Ag2MgCl2Br2 (Cmmm)

Ag2MgCl2Br2 was modelled from Li2MgCl2Br2 (Cmmm; itself a constructed crystal) by replacing Li by Ag.

How was it computed?
We optimised the atoms and lattice with plane-wave PBEsol in Quantum ESPRESSO, keeping the symmetry. For comparison we relaxed it with the hybrid HSE06 (VASP) and the machine-learned potential SevenNet-0+D3(BJ).

Computing times, on virtual CPUs of a shared Intel Xeon server
Method | k-points | One run
PBEsol (Quantum ESPRESSO) | 4×4×7 | 2.8 min on 4 CPUs
r2SCAN (GPAW) | 4×4×7 | not given
DD-RSH-CAM (VASP) | 3×3×4 | not given
HSE06 (VASP) | 3×3×4 | not given
SevenNet-0+D3(BJ) | n/a | under 1 s on 1 CPU
One run is the wall time to compute the 7-atom cell from scratch, at fixed geometry with those k-points, plus any analysis of its bands, orbitals and charges, which differs between methods. One run of DD-RSH-CAM (VASP) leaves out the run for its permittivity. Semilocal runs correct the energies, forces and stresses of HSE06 (VASP) for a coarse k-mesh, and a single run's time leaves them out.

The formation energy's elemental references include the Br2 molecule. The HSE06 k-mesh is coarse, which can put its gap about 0.05 eV off.

Where are the atoms?
data_Ag2MgCl2Br2
_symmetry_space_group_name_H-M 'Cmmm'
_symmetry_Int_Tables_number 65
_cell_length_a 7.73
_cell_length_b 11.119
_cell_length_c 3.846
_cell_angle_alpha 90
_cell_angle_beta 90
_cell_angle_gamma 90
loop_
_atom_site_label
_atom_site_fract_x
_atom_site_fract_y
_atom_site_fract_z
Ag1 0.25 0.25 0
Mg1 0 0.5 0.5
Cl1 0 0.2751 0.5
Br1 0.2571 0 0

What is known of its stability?
At 0 K, local-orbital PBEsol in the program SIESTA finds no imaginary vibration at the zone centre, though SevenNet-0+D3(BJ) finds a vibration that is very soft or unstable.

What does the calculation predict?
Property | PBEsol | HSE06 | SevenNet-0+D3(BJ)
Band gap (eV) | 0.96 | 2.62 | n/a
Formation energy (eV/atom) | −0.988 | −1.097 | −1.072
Volume per atom (Å³) | 23.61 | 25.42 | 24.52
Bulk modulus (GPa) | 36 | n/a | 31
Harmonic-mean electron mass (m_e) | n/a | 0.305 | n/a
Shear modulus (GPa) | 10 | n/a | 7

In PBEsol the gap is direct; the valence edge is mainly Ag d and Br p; the conduction edge is mainly Ag s. The hybrid DD-RSH-CAM in the program VASP disagrees on the band gap, giving 3.75 eV. VdW-DF2 in the program VASP disagrees on the volume per atom, giving 27.32 Å³.